Relaxed structures from a DFT study of these cases:
- Al on In's site with added H near the interface of amorphous Al2O3 on bixbyite In2O3(001)
- Al on In's site near the interface of amorphous Al2O3 on bixbyite In2O3(001)

They can include metastable forms and reference structures, such as a clean host or a free molecule. Learned potentials proposed many of the starting structures, and made any amorphous part.

A periodic cell (Al45In47O138, charge +2), relaxed in r2SCAN:
230
Lattice="10.1571 0 0 0 10.1571 0 0 0 26.5713" pbc="T T T"
O 6.725 4.131 0.048
O 8.784 6.316 0.009
O 2.185 4.498 0.094
O 3.915 9.332 0.298
In 0.255 4.915 1.003
In 2.623 7.718 0.99
In 0.228 9.796 1.078
In 7.994 2.71 1.205
In 2.772 2.765 1.177
In 5.349 5.412 1.245
In 7.673 7.734 1.239
In 5.242 0.489 1.323
O 9.343 1.229 2.085
O 1.237 6.406 2.12
O 6.341 9.08 2.146
O 4.282 3.97 2.191
O 4.022 6.756 2.323
O 1.742 9.14 2.416
O 8.844 4.164 2.491
O 6.796 6.303 2.517
O 9.12 8.662 2.497
O 3.67 1.31 2.551
O 6.534 1.724 2.579
O 1.426 3.633 2.58
In 2.704 5.221 3.337
In 7.863 0.133 3.372
In 10.049 2.706 3.709
In 0.523 7.746 3.689
In 5.537 7.74 3.705
In 4.962 2.663 3.787
In 2.682 0.152 4.027
In 7.839 5.225 4.078
O 1.396 1.733 4.838
O 6.49 3.677 4.826
O 9.134 6.82 4.814
O 4.025 8.722 4.756
O 8.795 1.299 4.87
O 3.702 4.132 4.893
O 1.764 6.355 4.876
O 6.814 9.19 4.856
O 6.361 6.438 5.239
O 1.276 9.125 5.221
O 4.129 1.336 5.28
O 9.26 4.046 5.27
In 2.705 7.788 6.246
In 7.789 7.794 6.242
In 5.262 9.98 6.237
In 0.191 0.521 6.262
In 2.726 2.718 6.266
In 7.821 2.717 6.262
In 5.26 4.912 6.267
In 0.189 5.6 6.264
O 6.376 1.383 7.182
O 1.304 4.065 7.24
O 4.133 6.455 7.209
O 9.211 9.146 7.19
O 3.67 9.232 7.549
O 1.746 1.308 7.6
O 6.844 4.153 7.579
O 8.764 6.38 7.577
O 6.444 8.768 7.636
O 9.157 1.767 7.67
O 4.066 3.687 7.678
O 1.367 6.837 7.659
In 7.787 0.194 8.435
In 2.711 5.261 8.474
In 0.525 2.739 8.823
In 5.613 2.728 8.801
In 4.894 7.823 8.774
In 9.982 7.814 8.792
In 2.709 0.203 9.129
In 7.801 5.282 9.134
O 6.835 1.332 9.949
O 4.037 1.784 9.944
O 6.448 6.863 9.864
O 1.356 8.801 9.888
O 9.148 3.712 9.964
O 1.73 4.166 10.039
O 3.663 6.416 9.979
O 8.758 9.244 9.961
O 6.392 4.099 10.336
O 4.118 9.189 10.323
O 1.282 1.398 10.386
O 9.224 6.47 10.365
In 5.229 0.573 11.321
In 7.818 2.782 11.347
In 5.271 5.646 11.289
In 7.765 7.821 11.312
In 2.692 7.866 11.305
In 0.138 10.038 11.341
In 2.697 2.719 11.391
In 0.145 4.927 11.404
O 4.147 4.096 12.228
O 6.324 9.167 12.216
O 1.292 6.468 12.346
O 9.216 1.459 12.391
O 6.452 1.831 12.611
O 6.856 6.308 12.618
O 4.071 6.945 12.684
O 9.111 8.805 12.686
O 1.69 9.215 12.661
O 1.395 3.706 12.848
O 3.669 1.387 12.863
O 8.754 4.297 12.872
In 2.798 5.344 13.424
In 7.693 0.195 13.487
In 5.025 2.836 13.833
In 0.353 7.687 13.816
In 5.514 7.878 13.876
In 10.034 2.739 13.976
Al 7.707 5.426 13.967
In 2.57 0.098 14.253
O 8.857 6.654 14.719
O 6.843 3.89 14.807
O 7.024 8.946 14.843
O 4.177 4.599 14.893
O 4.279 9.296 14.929
O 1.102 1.366 15.089
O 8.728 1.051 15.177
O 6.028 1.564 15.245
O 2.129 6.276 15.235
O 6.392 6.353 15.206
O 1.112 8.837 15.432
Al 7.621 2.383 15.748
O 9.178 3.57 15.762
Al 7.829 7.771 15.822
Al 4.902 0.437 15.981
Al 5.894 4.846 16.027
Al 10.079 0.069 16.071
O 3.438 1.393 16.253
O 1.623 3.892 16.343
Al 3.088 4.976 16.316
Al 1.884 2.084 16.713
Al 1.633 7.282 16.651
Al 0.005 4.644 16.788
O 9.058 8.846 16.785
O 4.65 4.142 17.162
O 0.111 6.398 17.173
O 7.359 4.916 17.329
O 6.89 7.636 17.359
O 0.602 1.008 17.503
O 7.391 2.162 17.537
O 5.622 10.097 17.475
O 2.982 6.229 17.609
O 1.329 8.458 18.01
Al 9.72 8.036 18.276
Al 7.966 3.591 18.4
Al 7.271 6.302 18.383
Al 5.78 8.564 18.385
O 2.37 2.809 18.483
Al 4.112 3.215 18.545
O 9.754 3.975 18.455
Al 6.573 0.929 18.633
O 4.137 8.228 18.906
Al 0.668 0.642 19.243
Al 3.816 6.389 19.271
O 5.803 6.439 19.29
Al 2.508 8.696 19.27
O 5.006 1.857 19.387
O 8.635 6.887 19.407
Al 1.05 3.53 19.481
O 6.769 9.46 19.527
O 9.641 9.46 19.57
O 2.377 0.228 19.745
O 6.875 3.952 19.728
O 4.126 4.533 19.715
O 7.702 1.452 20.039
O 0.255 2.1 20.211
O 2.202 7.218 20.168
Al 5.806 5.229 20.634
Al 8.161 9.823 20.619
Al 3.871 0.972 20.729
O 1.733 4.663 20.655
Al 6.412 2.525 20.853
Al 8.378 6.743 21.212
O 4.301 6.25 21.268
Al 1.459 6.256 21.448
O 3.018 2.377 21.526
Al 3.525 4.195 21.464
Al 9.195 2.225 21.556
O 5.497 1.143 21.694
O 5.348 3.853 21.794
O 7.092 5.708 21.825
O 7.799 8.352 21.768
O 3.666 9.441 21.769
O 9.877 6.101 21.944
O 9.068 0.495 22.032
O 7.702 2.97 22.04
Al 3.876 7.68 22.164
O 0.075 3.329 22.606
O 2.246 7.259 22.765
Al 1.788 2.757 22.871
O 1.411 0.879 22.97
Al 6.763 4.107 23.047
O 2.695 4.443 23.041
Al 2.876 10.107 23.185
Al 6.939 8.275 23.332
Al 10.07 0.022 23.392
Al 5.678 1.098 23.418
Al 9.753 4.92 23.364
O 5.186 7.763 23.476
O 10.154 8.511 23.959
O 6.859 9.972 24.011
O 4.079 0.835 24.128
O 6.225 2.612 24.108
O 8.151 4.693 24.137
O 5.476 5.13 24.325
O 0.737 5.753 24.498
O 7.799 7.264 24.483
Al 1.65 7.59 24.485
O 2.505 9.199 24.612
O 1.688 2.955 24.656
O 9.451 1.001 24.808
Al 2.344 4.745 24.865
Al 4.815 6.752 24.904
O 4.556 4.335 25.221
O 3.107 6.611 25.267
Al 7.869 0.374 25.384
Al 9.342 7.74 25.403
Al 7.434 5.654 25.487
Al 0.481 2.132 25.591
Al 3.226 0.346 25.728
Al 5.673 2.862 25.75
O 5.984 6.729 26.277
O 0.846 7.984 26.292
O 8.527 9.152 26.331
O 6.867 1.398 26.405
O 1.615 1.043 26.538
O 4.286 1.893 26.464
O 9.667 3.208 26.545

A periodic cell (Al45In47O138, charge +2), relaxed in r2SCAN:
230
Lattice="10.1571 0 0 0 10.1571 0 0 0 26.5713" pbc="T T T"
O 6.734 4.144 0.039
O 8.8 6.328 0.01
O 2.203 4.507 0.093
O 3.932 9.339 0.295
In 0.275 4.921 1.007
In 2.639 7.73 0.996
In 0.247 9.808 1.079
In 8.011 2.719 1.199
In 2.792 2.773 1.178
In 5.367 5.422 1.248
In 7.698 7.743 1.246
In 5.26 0.496 1.321
O 9.359 1.238 2.078
O 1.256 6.414 2.121
O 6.358 9.085 2.145
O 4.302 3.976 2.189
O 4.039 6.763 2.322
O 1.76 9.149 2.416
O 3.688 1.314 2.549
O 8.861 4.169 2.486
O 6.817 6.308 2.515
O 9.142 8.672 2.499
O 6.553 1.73 2.573
O 1.444 3.639 2.578
In 2.724 5.225 3.34
In 7.878 0.138 3.373
In 10.068 2.708 3.709
In 0.542 7.749 3.693
In 5.558 7.742 3.708
In 4.98 2.663 3.787
In 2.705 0.153 4.029
In 7.858 5.224 4.08
O 1.415 1.731 4.834
O 6.511 3.672 4.824
O 9.153 6.818 4.811
O 4.043 8.719 4.758
O 8.814 1.298 4.865
O 3.722 4.13 4.891
O 1.784 6.356 4.876
O 6.834 9.189 4.857
O 6.379 6.433 5.237
O 1.298 9.123 5.221
O 4.152 1.332 5.279
O 9.278 4.043 5.269
In 7.809 7.788 6.243
In 5.28 9.973 6.244
In 0.209 0.515 6.26
In 2.745 2.713 6.264
In 7.837 2.71 6.264
In 5.281 4.906 6.269
In 0.209 5.596 6.265
In 2.726 7.783 6.252
O 6.396 1.373 7.188
O 1.327 4.061 7.232
O 4.156 6.448 7.211
O 9.231 9.139 7.188
O 1.768 1.299 7.594
O 6.86 4.143 7.577
O 8.783 6.372 7.573
O 6.463 8.755 7.639
O 3.695 9.221 7.554
O 9.174 1.753 7.664
O 4.085 3.676 7.677
O 1.388 6.831 7.661
In 7.805 0.181 8.445
In 2.738 5.256 8.479
In 0.541 2.734 8.809
In 5.625 2.716 8.806
In 4.924 7.803 8.788
In 10.002 7.809 8.793
In 2.729 0.192 9.127
In 7.82 5.269 9.13
O 9.161 3.697 9.94
O 6.479 6.846 9.885
O 1.382 8.793 9.889
O 6.847 1.317 9.957
O 4.053 1.769 9.954
O 1.748 4.156 10.026
O 3.702 6.397 9.989
O 8.773 9.223 9.964
O 6.402 4.086 10.332
O 4.14 9.177 10.323
O 1.293 1.393 10.372
O 9.254 6.458 10.353
In 5.246 0.55 11.329
In 7.824 2.779 11.345
In 5.331 5.632 11.337
In 7.801 7.774 11.346
In 2.728 7.853 11.306
In 0.156 10.039 11.327
In 2.7 2.709 11.385
In 0.167 4.917 11.38
O 4.155 4.08 12.228
O 6.341 9.136 12.22
O 1.311 6.468 12.331
O 9.224 1.451 12.395
O 6.457 1.817 12.628
O 6.927 6.279 12.695
O 4.102 6.917 12.689
O 9.141 8.823 12.674
O 1.714 9.213 12.66
O 1.405 3.708 12.83
O 8.735 4.275 12.784
O 3.65 1.366 12.87
In 7.72 0.167 13.442
In 2.795 5.341 13.419
In 4.987 2.82 13.811
In 0.413 7.723 13.8
In 5.579 7.796 13.893
In 9.989 2.804 13.97
Al 7.932 5.348 14.132
In 2.555 0.101 14.276
O 8.908 6.819 14.707
O 6.794 3.706 14.909
O 4.179 4.62 14.891
O 7.011 8.984 14.865
O 4.2 9.121 14.965
O 1.036 1.414 15.089
O 8.668 1.17 15.2
O 5.809 1.397 15.205
O 2.1 6.293 15.243
O 6.502 6.266 15.231
O 9.256 4.228 15.361
O 1.116 8.896 15.44
Al 7.292 2.148 15.741
Al 7.882 7.843 15.833
Al 4.782 0.256 16.025
Al 5.916 4.801 16.046
Al 10.07 0.136 16.077
O 3.329 1.234 16.268
Al 3.096 4.999 16.311
O 1.643 3.904 16.36
Al 1.671 7.366 16.641
Al 1.862 2.097 16.722
Al 0.059 4.792 16.704
O 9.065 8.935 16.806
O 4.637 4.11 17.153
O 0.141 6.507 17.21
O 7.354 4.894 17.335
O 6.941 7.644 17.357
O 0.561 1.066 17.518
O 7.317 2.135 17.522
O 5.595 10.033 17.508
O 3.007 6.264 17.597
O 1.366 8.538 18.008
O 9.755 3.967 18.323
Al 9.753 8.076 18.274
Al 7.96 3.566 18.368
Al 7.319 6.295 18.367
Al 5.801 8.492 18.44
O 2.373 2.805 18.484
Al 4.106 3.222 18.556
Al 6.528 0.892 18.659
O 4.136 8.235 18.957
Al 0.668 0.671 19.249
Al 3.791 6.41 19.28
O 5.837 6.477 19.268
Al 2.51 8.726 19.301
O 4.99 1.854 19.386
Al 1.03 3.56 19.424
O 8.661 6.898 19.409
O 6.77 9.442 19.557
O 9.654 9.481 19.581
O 6.886 3.956 19.712
O 4.135 4.557 19.705
O 2.37 0.26 19.773
O 7.685 1.454 20.016
O 0.231 2.148 20.191
O 2.171 7.227 20.158
O 1.723 4.674 20.616
Al 5.819 5.252 20.613
Al 8.172 9.837 20.623
Al 3.873 0.988 20.737
Al 6.425 2.54 20.846
O 4.307 6.281 21.24
Al 8.395 6.758 21.209
O 3.03 2.398 21.531
Al 3.532 4.205 21.451
Al 1.465 6.255 21.45
Al 9.216 2.255 21.571
O 5.505 1.163 21.692
O 5.356 3.874 21.777
O 7.098 5.726 21.811
O 7.827 8.367 21.778
O 3.675 9.456 21.769
O 9.08 0.522 22.027
O 7.714 2.99 22.028
O 9.886 6.108 21.951
Al 3.892 7.697 22.166
O 0.086 3.345 22.622
O 2.259 7.274 22.76
Al 1.801 2.777 22.869
O 1.423 0.895 22.966
Al 6.768 4.127 23.038
O 2.685 4.479 23.015
Al 2.885 10.121 23.187
Al 6.958 8.287 23.334
Al 10.081 0.036 23.389
Al 5.693 1.11 23.416
Al 9.762 4.939 23.374
O 5.204 7.773 23.471
O 0.012 8.527 23.958
O 6.877 9.986 24.009
O 4.094 0.845 24.126
O 6.237 2.627 24.098
O 8.154 4.709 24.133
O 5.469 5.138 24.304
O 0.749 5.77 24.504
O 7.817 7.277 24.485
Al 1.664 7.603 24.483
O 2.519 9.21 24.611
O 1.717 2.97 24.652
O 9.469 1.017 24.805
Al 2.366 4.763 24.865
Al 4.829 6.76 24.899
O 4.554 4.336 25.198
O 3.121 6.618 25.257
Al 7.887 0.386 25.384
Al 9.36 7.754 25.404
Al 7.451 5.668 25.491
Al 0.504 2.147 25.586
Al 3.244 0.357 25.728
Al 5.686 2.874 25.742
O 5.996 6.73 26.268
O 0.863 7.997 26.291
O 8.544 9.165 26.332
O 6.883 1.413 26.397
O 1.634 1.056 26.533
O 4.303 1.902 26.46
O 9.684 3.223 26.535

A periodic cell (Al45In47O138, charge +1, net moment 1 μB), relaxed in HSE06:
230
Lattice="10.1571 0 0 0 10.1571 0 0 0 26.5713" pbc="T T T"
O 9.58 3.233 0
O 6.435 3.99 0.181
O 1.945 4.499 0.277
O 3.867 9.493 0.364
In 2.676 7.786 0.963
In 7.867 2.691 1.131
In 0.081 4.953 1.1
In 0.212 9.845 1.09
In 7.615 7.761 1.159
In 5.29 0.574 1.258
In 2.712 2.789 1.256
In 5.358 5.437 1.28
O 9.309 1.244 2.119
O 1.191 6.431 2.158
O 6.314 9.095 2.151
O 4.193 4.047 2.259
O 4.007 6.797 2.338
O 1.713 9.171 2.433
O 8.739 4.131 2.5
O 6.8 6.345 2.543
O 9.076 8.664 2.492
O 3.665 1.34 2.569
O 6.498 1.728 2.643
O 1.372 3.629 2.7
In 7.822 0.123 3.344
In 2.654 5.243 3.329
In 9.981 2.668 3.699
In 0.483 7.757 3.667
In 5.525 7.76 3.683
In 4.917 2.676 3.78
In 2.671 0.149 4.011
In 7.796 5.218 4.08
O 9.116 6.799 4.837
O 4.013 8.715 4.783
O 8.75 1.263 4.891
O 1.352 1.692 4.856
O 6.446 3.669 4.858
O 3.662 4.132 4.932
O 1.737 6.351 4.901
O 6.795 9.181 4.884
O 1.261 9.101 5.232
O 4.108 1.324 5.301
O 9.207 4.025 5.283
O 6.327 6.428 5.255
In 0.158 0.484 6.237
In 2.692 2.696 6.239
In 7.783 2.68 6.249
In 0.168 5.575 6.24
In 2.683 7.765 6.236
In 7.76 7.768 6.23
In 5.236 9.951 6.233
In 5.225 4.89 6.255
O 6.354 1.336 7.214
O 1.278 4.04 7.234
O 4.115 6.428 7.235
O 9.187 9.111 7.21
O 1.723 1.272 7.602
O 6.804 4.111 7.596
O 8.736 6.353 7.598
O 3.663 9.182 7.574
O 9.121 1.714 7.67
O 4.034 3.654 7.694
O 1.344 6.802 7.671
O 6.423 8.719 7.671
In 7.768 0.142 8.436
In 2.7 5.235 8.453
In 0.506 2.69 8.77
In 5.582 2.69 8.783
In 4.886 7.767 8.792
In 9.953 7.774 8.779
In 2.691 0.152 9.108
In 7.775 5.234 9.121
O 4.033 1.718 9.943
O 9.133 3.657 9.915
O 1.342 8.745 9.897
O 6.806 1.275 9.965
O 1.719 4.117 10.001
O 3.664 6.362 9.998
O 6.435 6.807 9.975
O 8.732 9.18 9.988
O 6.38 4.054 10.345
O 4.102 9.144 10.339
O 1.261 1.348 10.369
O 9.195 6.418 10.381
In 5.218 0.514 11.318
In 2.681 2.669 11.332
In 7.793 2.713 11.292
In 0.158 4.868 11.313
In 2.697 7.813 11.297
In 0.137 9.972 11.309
In 5.296 5.587 11.364
In 7.772 7.728 11.374
O 4.118 4.038 12.191
O 6.324 9.101 12.237
O 9.19 1.377 12.367
O 1.246 6.419 12.35
O 6.438 1.796 12.645
O 8.74 4.188 12.702
O 4.066 6.88 12.69
O 9.113 8.752 12.7
O 1.679 9.158 12.663
O 3.629 1.33 12.838
O 1.379 3.655 12.77
O 6.843 6.186 12.921
In 7.701 0.143 13.429
In 2.745 5.293 13.386
In 4.924 2.781 13.793
In 0.373 7.665 13.82
In 10.021 2.712 13.896
In 5.526 7.802 13.904
Al 8.06 5.163 14.074
In 2.551 0.062 14.249
O 4.015 4.446 14.82
O 8.728 6.751 14.769
O 7.02 8.949 14.863
O 4.227 9.169 14.901
O 6.806 3.84 14.961
O 1.039 1.371 15.052
O 8.661 1.187 15.169
O 5.801 1.446 15.232
O 9.31 4.209 15.229
O 2.079 6.279 15.219
O 1.061 8.862 15.416
O 5.453 6.323 15.637
Al 7.298 2.173 15.728
Al 8.028 7.996 15.885
Al 4.796 0.242 16.041
Al 10.118 0.162 16.071
O 3.32 1.192 16.215
O 1.607 3.857 16.301
Al 5.939 4.726 16.267
Al 3.068 4.944 16.285
Al 0.046 4.775 16.632
Al 1.894 2.086 16.708
Al 1.632 7.281 16.664
O 9.107 9.023 16.868
O 4.586 3.998 17.12
O 0.05 6.503 17.107
O 6.981 7.521 17.219
O 7.402 4.88 17.348
O 0.612 1.061 17.501
O 7.296 2.114 17.499
O 5.576 9.917 17.516
O 2.794 6.102 17.627
O 1.427 8.479 18.009
O 9.743 3.947 18.226
O 2.385 2.789 18.431
Al 7.978 3.496 18.389
Al 7.558 6.319 18.362
Al 9.833 8.165 18.351
Al 5.813 8.302 18.507
Al 4.113 3.171 18.579
Al 6.497 0.825 18.667
O 4.108 8.006 18.917
Al 0.74 0.735 19.258
Al 1.048 3.625 19.319
O 6.181 6.608 19.347
Al 2.578 8.726 19.331
O 4.975 1.79 19.355
Al 3.304 6.21 19.393
O 8.867 6.974 19.398
O 6.833 9.391 19.502
O 4.248 4.556 19.648
O 9.716 9.564 19.57
O 2.431 0.276 19.745
O 6.925 3.93 19.7
O 7.669 1.445 19.996
O 0.256 2.23 20.13
O 1.825 4.931 20.186
O 2.106 7.352 20.303
Al 5.931 5.345 20.576
Al 8.211 9.855 20.624
Al 3.93 1.014 20.779
Al 6.492 2.582 20.902
O 4.286 6.282 21.183
Al 8.555 6.809 21.233
Al 3.709 4.242 21.419
O 3.099 2.488 21.495
Al 9.276 2.291 21.573
Al 1.656 6.18 21.628
O 5.536 1.246 21.726
O 7.298 5.706 21.703
O 5.458 3.965 21.77
O 7.878 8.399 21.767
O 3.731 9.519 21.767
O 9.177 0.554 21.985
O 10.042 6.143 21.981
O 7.762 2.967 22.083
Al 3.985 7.732 22.185
O 0.153 3.415 22.491
O 2.482 4.689 22.632
Al 1.829 2.88 22.81
O 1.492 0.995 22.941
O 2.403 7.36 22.859
Al 6.941 4.256 23.079
Al 2.936 0.018 23.206
Al 6.938 8.327 23.331
Al 0 0.102 23.392
Al 9.968 4.983 23.392
Al 5.731 1.214 23.476
O 5.223 7.755 23.47
O 0.122 8.603 23.96
O 6.905 10.051 23.975
O 4.111 0.945 24.122
O 8.437 4.715 24.147
O 6.163 2.758 24.163
O 6.133 5.417 24.164
O 7.957 7.431 24.43
O 0.876 5.888 24.547
Al 1.768 7.72 24.543
O 1.648 3.18 24.588
O 2.512 9.366 24.657
O 9.489 1.081 24.771
Al 4.832 6.36 24.9
Al 2.324 4.885 25.178
Al 7.503 5.857 25.233
O 4.105 4.595 25.283
Al 7.929 0.371 25.38
Al 9.459 7.817 25.405
O 3.14 6.822 25.465
Al 0.471 2.275 25.579
Al 5.262 3.277 25.585
Al 3.23 0.489 25.759
O 6.032 6.724 26.296
O 0.89 8.097 26.335
O 8.623 9.178 26.328
O 4.213 2.015 26.444
O 1.589 1.19 26.535
O 6.944 1.175 26.53
O 8.796 6.371 26.535

A periodic cell (Al45In47O138), relaxed in HSE06:
230
Lattice="10.1571 0 0 0 10.1571 0 0 0 26.5713" pbc="T T T"
O 9.574 3.22 0.005
O 6.429 3.982 0.19
O 1.937 4.487 0.245
O 3.865 9.494 0.364
In 2.676 7.783 0.955
In 7.861 2.688 1.134
In 0.084 4.949 1.089
In 0.207 9.844 1.085
In 2.707 2.796 1.245
In 7.608 7.762 1.151
In 5.283 0.578 1.259
In 5.352 5.439 1.277
O 9.306 1.245 2.12
O 1.189 6.433 2.148
O 6.31 9.099 2.142
O 4.181 4.054 2.253
O 4.002 6.801 2.336
O 1.708 9.175 2.426
O 8.732 4.139 2.494
O 6.791 6.352 2.537
O 9.07 8.669 2.482
O 3.654 1.351 2.563
O 6.487 1.735 2.645
O 1.363 3.639 2.686
In 7.82 0.132 3.343
In 2.644 5.252 3.329
In 9.971 2.685 3.698
In 0.476 7.766 3.66
In 5.515 7.775 3.679
In 4.904 2.691 3.78
In 2.654 0.167 4.008
In 7.786 5.236 4.075
O 6.431 3.695 4.846
O 9.1 6.822 4.824
O 4 8.737 4.768
O 8.739 1.287 4.888
O 1.341 1.717 4.855
O 3.647 4.148 4.928
O 1.721 6.37 4.89
O 6.783 9.201 4.867
O 6.314 6.451 5.248
O 1.243 9.126 5.221
O 4.087 1.348 5.294
O 9.198 4.049 5.273
In 0.148 0.516 6.246
In 7.77 2.713 6.247
In 0.149 5.601 6.241
In 2.663 7.791 6.228
In 7.747 7.796 6.228
In 5.222 9.981 6.221
In 2.675 2.72 6.252
In 5.209 4.916 6.258
O 6.337 1.376 7.192
O 1.252 4.064 7.237
O 4.084 6.453 7.214
O 9.17 9.145 7.196
O 1.7 1.305 7.608
O 6.794 4.143 7.582
O 8.723 6.38 7.58
O 6.402 8.769 7.638
O 3.633 9.221 7.552
O 9.11 1.761 7.672
O 4.018 3.685 7.692
O 1.323 6.832 7.656
In 7.746 0.19 8.426
In 2.66 5.255 8.459
In 0.482 2.729 8.81
In 5.568 2.718 8.79
In 4.852 7.813 8.759
In 9.94 7.803 8.778
In 2.666 0.184 9.117
In 7.761 5.267 9.12
O 4.003 1.748 9.931
O 6.399 6.845 9.861
O 1.315 8.781 9.89
O 6.789 1.318 9.951
O 9.102 3.691 9.97
O 1.679 4.152 10.019
O 3.617 6.408 9.966
O 8.716 9.229 9.952
O 6.364 4.086 10.322
O 4.078 9.17 10.32
O 1.243 1.379 10.379
O 9.178 6.452 10.36
In 5.192 0.551 11.318
In 7.76 2.766 11.349
In 5.221 5.618 11.269
In 2.665 7.841 11.3
In 7.72 7.807 11.296
In 0.101 10.02 11.326
In 2.668 2.699 11.363
In 0.09 4.901 11.393
O 4.107 4.063 12.158
O 6.291 9.148 12.225
O 9.159 1.43 12.382
O 1.246 6.432 12.356
O 6.404 1.811 12.621
O 6.808 6.297 12.607
O 1.662 9.189 12.643
O 4.038 6.902 12.676
O 9.077 8.789 12.659
O 3.641 1.336 12.837
O 1.315 3.661 12.787
O 8.684 4.277 12.871
In 2.754 5.281 13.386
In 7.642 0.161 13.494
In 0.315 7.684 13.783
In 4.966 2.743 13.889
In 5.51 7.798 13.888
In 10.009 2.685 13.95
Al 7.641 5.407 13.962
In 2.591 0.032 14.241
O 8.803 6.654 14.685
O 3.892 4.284 14.797
O 7.031 8.873 14.844
O 6.809 3.802 14.875
O 4.285 9.21 14.912
O 1.12 1.324 15.049
O 8.743 0.987 15.159
O 6.047 1.423 15.244
O 6.294 6.221 15.172
O 2.227 6.258 15.242
O 1.094 8.802 15.386
Al 7.609 2.29 15.746
O 9.156 3.488 15.723
Al 7.944 7.817 15.857
Al 10.139 0.063 16.04
Al 4.935 0.29 16.022
O 3.468 1.287 16.196
Al 6.088 4.807 16.183
O 1.578 3.814 16.304
Al 3.058 4.887 16.269
Al 1.943 2.041 16.662
Al 10.132 4.563 16.743
Al 1.599 7.153 16.665
O 9.127 8.885 16.814
O 0.046 6.318 17.034
O 4.701 4.145 17.085
O 7.029 7.551 17.348
O 7.478 4.871 17.394
O 0.688 0.977 17.479
O 7.369 2.094 17.534
O 5.604 9.921 17.544
O 2.789 6.022 17.661
O 1.399 8.371 18.006
Al 9.796 8.159 18.342
O 2.473 2.797 18.408
Al 8.015 3.471 18.441
O 9.784 3.911 18.415
Al 7.574 6.301 18.422
Al 4.21 3.214 18.506
Al 5.856 8.316 18.54
Al 6.549 0.843 18.656
O 4.138 7.959 18.899
Al 0.778 0.683 19.235
Al 2.588 8.662 19.287
O 5.036 1.826 19.354
Al 1.142 3.56 19.378
Al 3.369 6.187 19.385
O 6.228 6.623 19.445
O 8.915 6.945 19.424
O 4.313 4.557 19.636
O 6.831 9.433 19.559
O 9.717 9.549 19.559
O 2.475 0.216 19.704
O 6.947 3.93 19.734
O 7.743 1.469 20.032
O 0.353 2.146 20.165
O 1.934 4.846 20.284
O 2.141 7.305 20.299
Al 5.945 5.322 20.611
Al 8.232 9.842 20.641
Al 3.947 1.003 20.745
Al 6.489 2.575 20.907
O 4.292 6.255 21.208
Al 8.573 6.779 21.242
Al 3.682 4.23 21.393
Al 9.259 2.253 21.526
O 3.098 2.46 21.483
Al 1.689 6.159 21.644
O 5.541 1.226 21.72
O 7.321 5.675 21.748
O 5.447 3.944 21.786
O 7.899 8.372 21.775
O 3.747 9.503 21.769
O 9.182 0.526 22.001
O 10.069 6.118 21.98
O 7.759 2.936 22.108
Al 3.994 7.72 22.182
O 0.149 3.39 22.458
O 2.511 4.656 22.703
Al 1.822 2.851 22.797
O 1.499 0.974 22.945
O 2.415 7.348 22.864
Al 6.951 4.235 23.087
Al 2.949 0.008 23.198
Al 6.948 8.307 23.326
Al 0.009 0.088 23.398
Al 9.976 4.952 23.381
Al 5.736 1.203 23.468
O 5.234 7.734 23.471
O 0.129 8.588 23.962
O 6.905 10.033 23.974
O 4.118 0.936 24.122
O 6.17 2.736 24.177
O 8.452 4.694 24.16
O 6.141 5.389 24.184
O 7.963 7.415 24.433
O 0.874 5.877 24.543
Al 1.776 7.71 24.543
O 1.625 3.152 24.579
O 2.518 9.359 24.653
O 9.488 1.063 24.778
Al 4.838 6.35 24.897
Al 2.322 4.853 25.131
Al 7.516 5.841 25.235
O 4.105 4.588 25.29
Al 7.925 0.359 25.378
Al 9.465 7.802 25.402
O 3.151 6.824 25.464
Al 0.46 2.26 25.582
Al 5.263 3.273 25.584
Al 3.229 0.484 25.752
O 6.036 6.721 26.297
O 0.892 8.09 26.334
O 8.623 9.164 26.323
O 4.21 2.011 26.441
O 1.585 1.18 26.535
O 6.948 1.161 26.538
O 8.8 6.362 26.539
